Relaxed point defects in W4Te2Ni2O11 (I4/mmm)

Each is one defect in a periodic cell, named by the atoms that it adds and removes. Nearby atoms may have rearranged, and its site needn't be the most stable one. Unless it was free, the lattice is the bulk crystal's, which may come from another functional.

One O vacancy (Ni10O54Te10W20, net moment 8.4 μB), relaxed in r2SCAN:
94
Lattice="7.5482 -3.7741 0 3.7741 7.5482 0 1.887 -1.887 20.9763" pbc="T T T"
O 3.746 0.04 0
O 7.507 -0.028 0.001
O 7.576 3.734 0
O 3.815 3.802 -0.001
O 3.774 -1.887 1.882
W 3.772 -0.003 1.864
W 7.55 -0.002 1.867
O 9.435 -0.001 1.882
W 3.771 3.776 1.863
W 7.55 3.776 1.865
O 7.535 -1.939 1.978
O 1.835 0.012 1.977
O 5.63 -0.004 1.956
O 3.771 1.917 1.954
O 7.551 1.856 1.956
O 5.691 3.777 1.955
O 9.486 3.761 1.977
O 3.786 5.711 1.976
W 7.548 -3.775 2.374
O 7.571 -0.05 3.911
O 3.723 -0.023 3.909
O 3.75 3.821 3.909
O 7.598 3.797 3.91
O 7.547 -3.776 4.139
W 3.759 0.001 5.68
W 7.544 -0.015 5.684
W 3.774 3.786 5.68
W 7.559 3.771 5.681
O 3.772 -1.888 5.94
O 5.661 0.002 5.906
O 9.434 -0.002 5.941
O 3.775 1.883 5.909
O 7.545 1.889 5.906
O 5.658 3.77 5.905
O 7.544 -1.863 6.038
O 1.909 0 6.036
O 9.409 3.771 6.041
O 3.774 5.633 6.036
W 7.546 -3.776 6.125
Te 3.797 0 8.838
Te 7.548 0.026 8.832
Te 3.776 3.749 8.838
Te 7.522 3.775 8.839
Te 7.549 -3.777 8.877
Ni 3.799 -1.887 10.481
Ni 7.557 -1.862 10.483
Ni 1.912 0.026 10.489
Ni 5.668 -0.007 10.488
Ni 9.435 0.007 10.478
Ni 3.775 1.88 10.498
Ni 7.541 1.894 10.488
Ni 11.297 1.861 10.487
Ni 5.652 3.75 10.494
Ni 9.41 3.774 10.495
Te 5.687 -1.888 12.138
Te 9.433 -1.862 12.138
Te 5.662 1.861 12.144
Te 9.413 1.887 12.138
Te 5.66 5.664 12.099
O 9.436 -3.746 14.941
O 3.8 -1.884 14.935
O 11.3 1.887 14.94
O 5.665 3.75 14.938
W 5.663 5.663 14.851
O 3.775 1.889 15.035
O 9.437 3.775 15.036
O 7.552 -1.883 15.071
O 5.665 -0.002 15.07
O 9.434 0.004 15.067
O 7.548 1.885 15.07
W 5.651 -1.884 15.295
W 9.435 -1.899 15.296
W 5.665 1.902 15.293
W 9.45 1.886 15.296
O 5.662 5.663 16.837
O 5.612 -1.91 17.066
O 9.459 -1.934 17.067
O 5.638 1.937 17.065
O 9.486 1.91 17.067
W 5.661 5.662 18.602
O 9.423 -3.824 19
O 3.723 -1.874 18.999
O 7.518 -1.89 19.021
O 5.658 0.031 19.02
O 9.439 -0.03 19.022
O 7.579 1.891 19.02
O 11.374 1.875 18.999
O 5.674 3.826 18.998
W 5.659 -1.889 19.111
W 9.438 -1.888 19.113
O 3.774 1.888 19.094
W 5.659 1.889 19.109
W 9.437 1.89 19.112
O 9.435 3.774 19.094
